Relaxed surfaces of SrCrN2 (P21/c)

Miller indices refer to the conventional cell with roughly a = 6.1 Å, b = 7.4 Å, c = 5.7 Å, beta = 113.9°. A slab's termination, or an adsorbate's site, needn't be the most stable one. Unless it was free, the lattice is the bulk crystal's, which may come from another functional.

A (100) slab (8 Cr, 16 N and 8 Sr atoms, net moment 0.1 μB), relaxed in r2SCAN:
32
Lattice="5.7082 0 0 0 7.5422 0 0 0 24.637" pbc="T T F"
Sr 4.259 4.268 7.884
Sr 1.404 7.045 7.884
N 1.782 4.521 8.322
N 4.636 6.792 8.322
N 2.675 1.598 8.55
N 5.529 2.174 8.55
Cr 4.29 0.966 8.937
Cr 1.436 2.805 8.937
Cr 1.946 4.847 10.162
Cr 4.8 6.467 10.162
N 3.636 5.198 10.651
N 0.782 6.116 10.651
N 4.382 0.595 10.804
N 1.528 3.176 10.804
Sr 1.917 0.712 11.417
Sr 4.771 3.059 11.417
Sr 1.924 4.472 13.226
Sr 4.778 6.841 13.226
N 5.165 4.374 13.837
N 2.311 6.939 13.837
N 0.225 1.445 13.958
N 3.079 2.326 13.958
Cr 1.903 1.075 14.47
Cr 4.757 2.696 14.47
Cr 5.26 4.739 15.703
Cr 2.406 6.574 15.703
N 1.17 5.363 16.092
N 4.024 5.951 16.092
N 2.061 0.751 16.311
N 4.915 3.02 16.311
Sr 5.292 0.5 16.769
Sr 2.438 3.271 16.769

A (120) slab (16 Cr, 32 N and 16 Sr atoms), relaxed in r2SCAN:
64
Lattice="5.7082 0 0 0.991 13.3705 0 0 0 27.514" pbc="T T F"
Cr 4.908 4.062 8.085
N 5.516 12.95 8.08
Sr 3.052 13.355 8.138
N 3.237 3.353 8.368
N 5.018 5.669 8.73
Cr 5.936 11.594 8.895
N 0.365 2.963 8.983
Sr 5.327 8.153 9.019
Sr 2.406 5.849 9.084
N 2.697 8.467 9.378
N 1.913 11.58 9.439
Cr 2.025 2.893 9.503
N 4.707 10.59 9.671
Cr 2.966 10.225 9.916
Sr 4.897 1.054 10.157
N 2.322 1.279 10.417
N 2.145 4.074 10.96
Sr 5.294 4.525 11.166
Cr 2.372 8.223 11.172
N 0.677 7.644 11.291
N 2.636 9.998 11.755
Cr 2.474 2.49 11.864
N 3.545 7.155 11.995
Sr 5.732 10.427 12.1
Sr 2.889 12.666 12.084
N 4.138 2.628 12.503
N 6.121 13.162 12.502
Cr 5.223 7.28 12.589
N 1.279 2.14 13.145
Cr 5.316 1.518 13.254
Sr 2.449 5.247 13.303
N 5.621 5.73 13.545
N 5.408 8.543 13.962
Sr 2.871 9.027 14.204
Cr 5.713 12.755 14.253
N 4.041 12.133 14.363
Cr 5.806 6.994 14.918
N 4.907 1.111 15.006
N 1.183 11.645 15.005
Sr 2.431 1.608 15.424
Sr 5.296 3.847 15.407
N 1.775 7.118 15.513
Cr 2.846 11.783 15.644
N 2.684 4.275 15.752
N 4.644 6.63 16.216
Cr 2.948 6.05 16.335
Sr 5.735 9.748 16.341
N 3.175 10.199 16.548
N 2.998 12.995 17.091
Sr 6.132 13.219 17.351
Cr 2.354 4.049 17.591
N 0.614 3.684 17.836
Cr 3.295 11.38 18.005
N 3.407 2.693 18.068
N 2.623 5.807 18.129
Sr 2.914 8.424 18.424
Sr 5.702 6.12 18.489
N 4.955 11.31 18.525
Cr 5.092 2.679 18.612
N 6.01 8.605 18.778
N 2.083 10.92 19.14
Sr 2.268 0.919 19.37
N 5.513 1.323 19.427
Cr 6.12 10.211 19.423

A (011) slab (12 Cr, 24 N and 12 Sr atoms), relaxed in r2SCAN:
48
Lattice="6.0028 0 0 2.2428 9.189 0 0 0 27.4724" pbc="T T F"
N 3.365 6.526 7.939
Sr 3.359 4.027 8.062
Sr 4.622 9.051 8.279
N 4.885 1.194 8.519
N 6.683 7.579 8.814
Cr 6.085 2.4 8.861
Cr 2.327 6.83 9.176
N 1.806 2.334 9.385
N 5.446 3.866 9.598
Cr 7.393 9.007 9.649
N 2.042 5.321 10.148
N 3.058 8.193 10.145
Cr 1.163 3.78 10.445
Sr 5.219 6.344 10.372
N 4.225 0.091 11.134
Sr 3.925 2.629 11.321
Sr 1.195 0.642 12.01
N 1.262 3.32 12.145
Sr 2.377 6.205 12.627
Cr 6.286 8.742 12.807
N 5.211 7.294 12.877
N 4.471 4.432 13.039
Cr 6.142 3.689 13.51
N 7.926 8.571 13.714
N 3.356 1.001 13.756
Cr 5.14 5.883 13.962
N 6.811 5.14 14.434
N 6.072 2.277 14.594
Cr 4.996 0.83 14.664
Sr 2.902 3.367 14.845
N 4.02 6.253 15.327
Sr 4.085 8.931 15.459
Sr 7.357 6.942 16.151
N 4.812 0.291 16.335
Cr 4.117 5.792 17.028
Sr 6.065 3.229 17.099
N 2.221 1.379 17.325
N 3.236 4.251 17.323
Cr 3.888 0.565 17.822
N 5.836 5.706 17.875
N 3.474 7.238 18.088
Cr 2.952 2.743 18.294
Cr 5.198 7.172 18.611
N 4.6 1.993 18.656
N 6.398 8.379 18.952
Sr 0.657 0.521 19.193
Sr 1.92 5.544 19.411
N 1.915 3.045 19.533

A (11-1) slab (12 Cr, 24 N and 12 Sr atoms), relaxed in r2SCAN:
48
Lattice="6.4568 0 0 -2.9612 8.9833 0 0 0 27.0827" pbc="T T F"
Sr 2.858 1.735 7.846
N 3.134 4.184 7.911
Sr 1.776 6.298 8.508
N -0.479 4.808 8.756
Cr -2.42 8.755 8.793
Cr 4.305 4.154 9.096
N -1.053 7.708 9.125
N 0.885 1.512 9.343
N 2.329 8.608 9.59
N 4.25 2.469 9.769
Cr -0.983 6.107 9.912
Cr 5.654 1.37 10.151
N 3.793 5.337 10.403
Sr 1.448 3.688 10.533
N 0.387 6.142 11.044
Sr 3.011 0.153 11.129
Sr 3.011 7.322 11.844
N 5.703 1.396 11.946
Sr 4.451 3.725 12.418
N 2.21 2.182 12.583
Cr 0.356 6.093 12.833
Cr 0.606 1.372 13.101
N 1.671 5.013 13.354
N 0.738 7.815 13.408
N -1.304 5.878 13.675
N -2.238 8.679 13.731
Cr 1.789 3.337 13.982
Cr -0.922 7.599 14.25
N 0.185 2.528 14.499
Sr 4.402 0.984 14.667
N 3.149 3.313 15.137
Sr 2.88 6.37 15.24
Sr -0.615 4.557 15.954
N -0.951 7.551 16.04
Sr 0.948 1.021 16.55
N 2.099 8.355 16.681
Cr 3.198 3.338 16.932
Cr 0.418 7.585 17.172
N 4.603 2.24 17.314
N 3.563 5.084 17.493
N 1.51 3.197 17.74
Cr 4.548 0.555 17.988
N 0.488 5.984 17.958
Cr 1.855 4.937 18.291
N -0.085 8.885 18.328
Sr -2.342 7.394 18.574
N 5.72 0.525 19.173
Sr -0.462 2.975 19.237

A (12-2) slab (20 Cr, 40 N and 20 Sr atoms), relaxed in r2SCAN with the first 32 atoms held:
80
Lattice="9.4588 0 0 0.598 11.0684 0 0 0 26.0336" pbc="T T F"
N 3.982 6.424 10.807
N 7.169 0.763 10.965
Sr 2.791 9.411 11.062
N 4.233 0.861 11.222
Cr 7.565 2.59 11.23
Sr 7.234 5.676 11.174
N 2.312 3.253 11.312
Cr 2.549 1.392 11.524
Cr 9.201 8.052 12.24
N 9.438 6.19 12.452
Cr 4.186 6.854 12.533
N 7.518 8.583 12.542
Sr 4.516 3.767 12.59
Sr 8.959 0.033 12.702
N 4.581 8.681 12.799
N 7.769 3.019 12.957
N 1.96 0.728 13.077
N 5.746 6.134 13.235
Sr 0.77 3.714 13.332
Sr 5.811 11.048 13.444
N 2.809 6.232 13.492
Cr 6.141 7.962 13.5
N 0.889 8.625 13.582
Cr 1.126 6.764 13.794
Cr 7.18 2.355 14.51
N 7.417 0.494 14.722
Cr 2.164 1.157 14.803
N 5.496 2.886 14.812
Sr 3.093 9.139 14.86
Sr 7.536 5.405 14.972
N 2.56 2.984 15.069
N 6.346 8.391 15.227
Sr 9.177 4.37 7.803
Cr 2.777 8.222 7.943
N 3.458 6.358 8.114
Cr 7.657 7.259 8.1
N 1.45 9.494 8.12
Sr 2.979 0.3 8.355
N 1.772 2.984 8.431
N 8.091 9.053 8.437
N 5.281 1.377 8.612
N 9.359 6.616 8.579
Sr 4.204 3.916 8.845
Sr 8.578 0.32 8.871
Cr 9.688 8.437 8.922
N 6.272 6.676 9.071
N 4.202 8.833 9.053
Cr 4.538 7.036 9.235
Cr 1.178 2.613 9.964
N 8.937 3.187 10.138
Cr 5.603 1.506 10.232
N 1.333 0.792 10.258
Sr 6.476 9.416 10.283
Sr 1.567 5.846 10.455
N 5.971 3.297 10.655
N 9.879 8.604 10.684
N 0.491 6.128 15.302
N 3.761 0.44 15.373
Sr 8.749 9.024 15.602
Sr 3.917 5.303 15.675
Cr 4.117 2.205 15.783
N 8.368 2.994 15.782
N 0.813 0.612 15.875
Cr 8.54 1.155 16.092
Cr 5.802 7.756 16.804
Sr 1.119 3.555 17.068
N 6.075 5.923 17.053
Cr 0.742 6.525 17.053
N 4.257 8.546 17.222
Sr 6.094 10.77 17.221
N 1.195 8.324 17.268
N 4.4 2.329 17.403
N 2.37 5.856 17.52
N 7.98 0.763 17.628
Sr 6.659 3.424 17.665
Cr 2.852 7.617 17.832
N 7.192 8.365 17.827
N 8.909 5.57 17.856
Cr 7.481 6.593 18.138
Sr 1.268 10.516 18.168

A (12-2) slab (20 Cr, 40 N and 20 Sr atoms), relaxed in r2SCAN with the first 32 atoms held:
80
Lattice="9.4588 0 0 0.598 11.0684 0 0 0 26.0336" pbc="T T F"
N 3.982 6.424 10.807
N 7.169 0.763 10.965
Sr 2.791 9.411 11.062
N 4.233 0.861 11.222
Cr 7.565 2.59 11.23
Sr 7.234 5.676 11.174
N 2.312 3.253 11.312
Cr 2.549 1.392 11.524
Cr 9.201 8.052 12.24
N 9.438 6.19 12.452
Cr 4.186 6.854 12.533
N 7.518 8.583 12.542
Sr 4.516 3.767 12.59
Sr 8.959 0.033 12.702
N 4.581 8.681 12.799
N 7.769 3.019 12.957
N 1.96 0.728 13.077
N 5.746 6.134 13.235
Sr 0.77 3.714 13.332
Sr 5.811 11.048 13.444
N 2.809 6.232 13.492
Cr 6.141 7.962 13.5
N 0.889 8.625 13.582
Cr 1.126 6.764 13.794
Cr 7.18 2.355 14.51
N 7.417 0.494 14.722
Cr 2.164 1.157 14.803
N 5.496 2.886 14.812
Sr 3.093 9.139 14.86
Sr 7.536 5.405 14.972
N 2.56 2.984 15.069
N 6.346 8.391 15.227
Sr 9.065 4.291 7.861
Cr 2.835 8.224 7.894
N 1.391 9.23 8.147
N 3.128 6.458 8.205
Cr 7.462 7.21 8.202
Sr 3.07 0.35 8.367
N 1.753 2.991 8.411
N 7.955 8.977 8.547
N 5.294 1.455 8.607
N 9.141 6.511 8.712
Sr 4.239 4.036 8.821
N 6.06 6.276 8.806
Sr 8.595 0.224 8.957
Cr 9.571 8.295 8.969
N 4.239 8.89 8.98
Cr 4.518 7.061 9.23
Cr 1.188 2.594 9.945
N 8.925 3.133 10.144
N 1.357 0.755 10.246
Cr 5.607 1.553 10.233
Sr 1.576 5.804 10.426
Sr 6.391 9.537 10.372
N 5.978 3.328 10.669
N 9.88 8.593 10.708
N 0.446 6.227 15.327
N 3.751 0.419 15.365
Sr 8.75 9.01 15.608
Sr 3.932 5.281 15.666
Cr 4.122 2.195 15.8
N 8.372 2.992 15.788
N 0.804 0.616 15.891
Cr 8.54 1.153 16.089
Cr 5.807 7.755 16.802
Sr 1.133 3.52 17.077
N 6.085 5.925 17.051
Cr 0.752 6.518 17.066
N 4.26 8.534 17.221
Sr 6.087 10.781 17.214
N 1.18 8.302 17.327
N 4.433 2.294 17.426
N 2.365 5.837 17.49
N 7.974 0.757 17.623
Sr 6.659 3.397 17.666
Cr 2.859 7.605 17.837
N 7.194 8.357 17.831
N 8.929 5.583 17.885
Cr 7.486 6.59 18.138
Sr 1.26 10.523 18.175

A (111) slab (16 Cr, 32 N and 16 Sr atoms), relaxed in r2SCAN:
64
Lattice="9.4588 0 0 4.5906 8.4762 0 0 0 26.7471" pbc="T T F"
N 4.171 0.813 7.817
N 1.363 1.396 7.952
Cr 5.783 0.922 8.393
N 6.941 2.269 8.572
Sr 9.306 3.103 8.604
Cr 2.917 1.586 8.801
N 5.623 6.969 8.761
Sr 12.571 6.782 8.976
Cr 1.056 0.125 9.207
Sr 5.539 4.264 9.153
Sr 8.454 7.039 9.249
N 3.22 3.254 9.499
N 10.741 8.305 9.733
N 9.019 0.628 10.078
Cr 7.334 1.268 10.136
N 2.51 0.436 10.276
N 10.283 4.679 10.457
N 7.399 4.955 10.706
Cr 2.538 4.195 10.825
N 3.658 5.64 11.228
Cr 8.985 5.087 11.633
Sr 4.34 1.421 11.707
N 6.919 1.892 11.723
Sr 5.93 6.872 11.698
Cr 7.024 3.673 12.052
Sr 10.068 1.857 12.184
Sr 11.6 7.539 12.257
N 9.205 6.681 12.442
N 2.744 3.301 12.51
Cr 3.901 4.686 12.851
N 8.585 3.849 13.002
N 5.604 4.144 13.018
N 6.977 8.092 13.745
N 13.455 8.385 13.761
Cr 8.68 7.549 13.912
N 5.247 0.457 14.254
N 3.376 5.553 14.321
Sr 10.44 4.696 14.507
Sr 7.381 1.901 14.579
Cr 0.966 0.085 14.712
N 1.071 1.866 15.04
Sr 3.65 2.336 15.056
Sr 6.651 5.362 15.065
Cr 13.055 7.147 15.13
N 8.923 6.595 15.536
Cr 10.043 8.039 15.938
N 5.183 7.28 16.057
N 11.757 7.555 16.306
N 5.481 3.322 16.488
Cr 10.115 2.49 16.627
N 8.43 3.13 16.685
N 11.299 3.93 17.03
N 4.771 0.504 17.265
Sr 4.127 5.195 17.513
Cr 6.934 3.633 17.557
Sr 7.043 7.97 17.61
Sr 9.468 5.452 17.787
Cr 5.074 2.172 17.962
N 6.958 5.265 18.002
Sr 8.143 0.654 18.16
N 1.05 1.489 18.191
Cr 2.207 2.836 18.37
N 6.627 2.362 18.812
N 3.82 2.945 18.946

A (110) slab (12 Cr, 24 N and 12 Sr atoms), relaxed in r2SCAN:
48
Lattice="5.7082 0 0 -2.3586 9.3465 0 0 0 28.7812" pbc="T T F"
Cr -0.811 7.082 8.033
N 3.274 6.272 8.112
N 0.333 5.751 8.53
Sr -0.919 3.643 8.848
Cr 2.008 5.459 8.976
N -0.7 8.426 9.129
N 2.336 3.68 9.401
Sr 2.377 8.414 9.549
Sr 1.926 1.269 10.357
N 5.086 1.64 10.672
N 2.115 6.165 10.735
Cr 2.463 4.388 11.108
Sr -0.422 6.555 11.062
N 4.136 4.335 11.74
Cr -0.418 3.001 11.981
Cr 4.787 0.659 12.248
N 1.258 3.604 12.162
N 0.828 9.233 12.157
N -2.031 8.779 12.567
Sr 2.443 6.622 13.291
Cr -0.409 8.655 13.301
N 4.898 2.045 13.517
N -0.102 6.885 13.762
Sr 2.421 2.426 14.097
Sr -0.441 4.524 14.681
N 2.081 0.066 15.017
N 2.791 4.908 15.26
Sr 5.245 0.33 15.487
Cr 0.029 7.642 15.478
N 1.651 7.519 16.213
Cr 2.901 6.293 16.531
N 0.725 3.346 16.615
N -1.207 7.067 16.624
Cr 2.4 3.95 16.796
N 3.556 2.616 17.031
Sr 2.402 0.398 17.715
Cr -0.482 2.564 17.668
N -0.134 0.787 18.043
N 2.603 5.311 18.106
Sr 0.055 5.683 18.421
Sr 2.953 7.884 19.229
N -0.356 3.272 19.376
N 0.323 7.873 19.649
Cr -0.027 1.493 19.801
Sr 2.9 3.309 19.931
N 1.647 1.202 20.247
N 4.415 0.682 20.666
Cr 0.433 9.217 20.744

A (101) slab (16 Cr, 32 N and 16 Sr atoms), relaxed in r2SCAN:
64
Lattice="7.5422 0 0 0 9.7747 0 0 0 30.0179" pbc="T T F"
Sr 0.669 9.766 7.868
N 2.947 0.693 8.569
Cr 4.835 0.198 8.862
N 6.455 1.041 9.163
Sr 2.985 3.07 9.525
N 1.435 8.38 9.835
Cr 2.651 9.566 10.077
N 0.628 3.274 10.28
Cr 6.591 2.368 10.372
N 4.304 9.064 10.473
N 5.155 3.384 10.655
Sr 0.627 5.702 10.886
Sr 6.894 8.991 11.167
N 2.207 0.972 11.319
N 3.026 5.171 11.546
Cr 1.036 2.232 11.801
Cr 4.756 4.625 11.878
N 6.902 1.525 12.068
N 5.969 5.945 12.169
Sr 3.272 7.569 12.387
Sr 4.356 1.348 12.627
Cr 2.706 4.397 13.228
N 0.658 7.691 13.173
N 1.586 3.001 13.318
N 4.414 3.771 13.516
Cr 6.51 6.991 13.528
N 5.292 8.27 13.824
Sr 0.69 0.322 14.216
Sr 6.827 3.668 14.266
N 2.337 5.597 14.482
Cr 1.07 6.816 14.794
N 3.182 0.283 14.889
N 6.953 6.081 15.122
Cr 4.841 9.325 15.218
N 6.107 0.769 15.528
Sr 3.056 2.696 15.746
Sr 4.462 6.043 15.796
N 1.521 7.869 16.188
N 0.642 2.594 16.495
Cr 2.739 9.148 16.483
N 5.357 3.365 16.694
Cr 6.477 1.968 16.784
N 4.429 8.449 16.839
Sr 0.585 5.017 17.385
Sr 7.043 8.57 17.626
N 2.198 0.419 17.842
N 3.131 4.842 17.944
Cr 0.985 1.74 18.133
Cr 4.807 4.135 18.212
N 6.797 1.194 18.466
N 5.978 5.395 18.692
Sr 3.121 7.15 18.845
Sr 4.398 0.664 19.126
N 1.385 2.98 19.357
N 0.532 7.077 19.54
Cr 2.819 3.998 19.64
N 4.4 3.092 19.732
Cr 6.421 6.574 19.935
N 5.205 7.76 20.177
Sr 6.757 3.294 20.487
N 2.682 5.323 20.849
Cr 1.063 6.167 21.15
N 6.718 5.671 21.443
Sr 4.439 6.371 22.143

A (12-1) slab (16 Cr, 32 N and 16 Sr atoms), relaxed in r2SCAN with the first 26 atoms held:
64
Lattice="6.4568 0 0 0.5344 12.3347 0 0 0 27.2918" pbc="T T F"
Cr 2.373 7.263 11.428
N 2.208 9.043 11.549
N 0.73 6.354 11.63
N 2.768 2.534 11.813
N 5.706 9.795 12.093
N 1.285 11.763 12.215
N 3.689 6.69 12.495
N 5.727 2.87 12.678
N 4.249 0.181 12.759
Cr 4.084 1.96 12.88
Cr 6.099 11.339 13.045
Sr 1.517 4.386 13.107
Sr 6.493 7.869 13.624
Sr 3.46 9.828 13.668
Sr 1.445 0.976 14.185
Cr 3.853 6.358 14.247
Cr 5.334 3.402 14.412
N 5.17 5.181 14.533
N 3.691 2.492 14.614
N 6.264 11.007 14.797
N 2.211 5.934 15.077
N 4.246 7.902 15.199
N 0.193 2.828 15.479
N 1.287 8.654 15.743
N 2.766 11.343 15.662
Cr 1.123 10.434 15.864
Sr 4.334 5.329 8.047
Cr 3.681 1.675 8.389
Sr 1.99 8.715 8.477
Cr 5.547 10.916 8.509
N 4.807 0.339 8.606
N 4.195 9.94 8.709
N 6.437 6.501 8.813
N 2.108 1.414 9.199
N 4.136 3.255 9.228
N 0.504 10.323 9.532
N 2.875 6.647 9.702
Cr 1.138 5.82 9.857
N 1.044 4.045 10.043
Cr 2.457 2.989 10.104
Sr 5.129 8.166 10.275
Sr 6.283 1.5 10.396
Sr 3.422 11.835 10.653
Sr 4.978 4.787 11.32
Cr 0.852 10.219 11.251
Sr 4.44 0.575 15.971
Cr 2.644 7.477 16.041
Sr 6.53 5.862 16.639
Sr 3.136 3.863 16.897
Sr 4.823 9.531 17.017
N 1.916 1.318 17.249
Cr 0.504 2.374 17.188
Cr 2.357 11.876 17.435
N 0.62 11.05 17.59
N 2.992 7.373 17.76
N 5.282 2.108 18.063
N 0.854 3.949 18.093
N 3.515 11.196 18.479
N 5.757 7.758 18.583
N 4.612 5.023 18.688
Cr 4.406 6.782 18.783
Sr 1.506 8.983 18.815
Cr 5.738 3.688 18.903
Sr 5.084 0.034 19.244

A (22-1) slab (20 Cr, 40 N and 20 Sr atoms), relaxed in r2SCAN:
80
Lattice="9.6395 0 0 -0.9448 10.5651 0 0 0 26.6429" pbc="T T F"
N 1.873 6.177 7.482
Cr 2.817 7.59 7.842
Cr 0.449 5.18 7.873
Sr -0.203 8.697 8.072
Sr 3.796 0.791 8.6
N 0.926 3.549 8.567
N 4.389 7.253 8.698
N 7.149 9.997 8.684
N 8.849 6.047 8.753
N 6.132 1.961 8.893
Sr 3.815 4.682 9.03
N 2.058 8.763 9.142
Cr 6.8 0.534 9.503
Sr 6.749 7.238 9.603
N 0.917 0.742 9.668
Cr 1.297 2.492 9.87
Sr 8.004 3.662 9.886
Cr 3.769 8.508 9.916
N 4.438 10.132 10.095
Cr 8.097 10.471 10.1
N 3.074 2.535 10.424
Sr 1.046 6.673 10.645
N 5.687 5.143 10.84
N 8.532 8.863 10.793
N 7.778 0.863 11.051
N 0.531 3.298 11.355
Sr 1.586 10.081 11.52
Sr 5.34 2.284 11.635
N 3.825 7.801 11.574
N 2.764 5.173 11.729
Cr 4.324 6.094 11.819
Cr 2.291 3.484 11.86
N 7.977 6.404 12.388
Cr 8.575 8.069 12.379
Cr 6.571 5.278 12.465
Sr 5.546 9.579 12.483
N 0.708 8.044 12.924
Sr 9.255 1.597 12.991
N 7.073 3.674 13.063
N 4.283 0.544 13.194
N 5.18 6.056 13.451
N 2.39 2.926 13.583
Sr 0.208 5.004 13.655
N 7.81 9.122 13.721
Cr 2.893 1.323 14.181
Sr 2.973 7.586 14.163
N 1.486 0.197 14.258
Cr -0.057 9.097 14.267
Cr 5.139 0.506 14.826
Cr 7.172 3.117 14.785
N 6.699 1.428 14.917
Sr 4.123 4.317 15.011
Sr 6.933 7.085 15.126
N 4.694 9.365 15.072
N 8.932 3.303 15.291
N 1.685 5.737 15.594
N 3.776 1.457 15.805
N -0.014 8.303 15.852
Sr 7.473 10.493 16.001
N 6.389 4.066 16.221
Cr 0.421 6.695 16.546
N 4.08 7.034 16.551
Cr 4.75 8.658 16.73
Sr 1.46 2.939 16.76
Cr 8.166 4.109 16.775
N 8.547 5.859 16.978
Sr 1.769 9.928 17.042
Cr 2.663 6.067 17.142
N 6.461 8.402 17.504
Sr 5.648 1.918 17.615
N 3.331 4.64 17.753
N 0.614 0.554 17.892
N 4.13 9.913 17.948
Sr 5.667 5.81 18.046
N 1.37 7.169 17.962
N 8.537 3.051 18.079
Sr 8.721 8.469 18.574
Cr 9.014 1.421 18.773
Cr 5.701 9.576 18.804
N 7.59 0.424 19.164

A (032) slab (24 Cr, 48 N and 24 Sr atoms, net moment 2 μB), relaxed in r2SCAN with the first 40 atoms held:
96
Lattice="6.0028 0 0 0.7257 21.8064 0 0 0 25.9643" pbc="T T F"
Sr 0.264 4.433 10.956
Sr 1.386 8.085 10.973
N 5.318 9.885 11.002
N 6.44 13.49 10.971
N 5.17 18.565 11.331
Sr 3.496 2.211 11.378
N 4.049 14.961 11.363
Sr 3.1 20.366 11.36
Cr 0.81 17.681 11.629
N 6.052 21.357 11.691
Cr 0.312 1.026 11.916
N 3.315 4.721 11.96
N 2.687 10.931 12.189
Cr 5.691 14.625 12.233
N 0.677 16.102 12.458
Cr 5.919 19.777 12.52
N 1.954 0.691 12.786
Sr 2.507 13.441 12.771
Sr 3.628 17.092 12.789
N 1.558 18.893 12.818
N 0.685 5.767 13.147
N 5.566 2.162 13.178
Sr 4.617 7.567 13.175
Sr 5.739 11.219 13.193
Cr 2.327 4.882 13.444
N 1.566 8.558 13.506
Cr 2.555 10.034 13.731
N 5.558 13.729 13.775
Cr 1.205 1.827 14.049
N 4.93 19.939 14.005
N 2.194 3.303 14.274
Cr 1.433 6.979 14.336
Sr 4.024 0.642 14.587
Sr 5.146 4.294 14.604
N 3.075 6.095 14.633
N 4.197 9.699 14.602
N 1.806 11.17 14.994
N 2.928 14.774 14.962
Sr 0.857 16.575 14.991
Sr 1.979 20.227 15.009
Sr 4.676 2.428 7.64
N 0.484 0.649 7.907
N 1.283 3.403 7.992
N 0.686 18.916 7.996
Sr 5.623 6.408 8.07
Cr 2.773 21.316 8.061
Cr 2.394 4.629 8.502
N 5.468 8.824 8.458
Cr 1.41 1.803 8.835
N 5.299 14.806 8.776
N 3.393 19.668 8.75
Cr 2.022 18.581 8.855
N 3.034 0.947 8.952
Sr 4.938 17.366 9.009
N 4.105 4.443 9.075
Sr 5.709 20.905 9.153
Sr 0.698 11.095 9.305
N 1.731 5.911 9.522
Sr 1.917 14.967 9.597
N 2.856 9.605 9.653
Cr 4.504 8.792 9.793
N 3.876 12.382 9.872
Cr 4.88 13.889 10.08
N 1.871 17.424 10.197
N 0.596 1.97 10.418
Cr 3.407 5.589 10.412
N 4.373 7.109 10.489
Cr 3.665 10.845 10.703
Cr 4.581 13.81 15.253
N 3.9 17.502 15.449
N 0.952 0.896 15.527
Cr 4.841 19.037 15.576
N 0.549 7.286 15.883
Cr 3.355 10.771 15.871
N 4.42 12.278 16.061
Cr 3.754 15.85 16.173
N 5.399 15.03 16.312
Sr 6.279 9.716 16.363
N 6.496 18.753 16.38
Sr 1.521 13.571 16.668
Sr 2.633 3.739 16.755
N 4.015 20.122 16.857
N 4.626 2.176 16.953
Cr 6.079 6.135 17.147
Sr 3.081 7.25 17.059
Cr 0.146 1.229 17.159
N 4.649 5.212 17.184
N 2.957 9.863 17.179
N 2.792 15.807 17.507
Cr 5.749 19.956 17.664
Sr 2.545 18.246 17.843
Cr 5.767 3.686 17.892
N 1.218 5.332 18.023
N 6.512 21.468 17.97
N 1.166 2.23 18.109
Sr 3.107 0.53 18.247
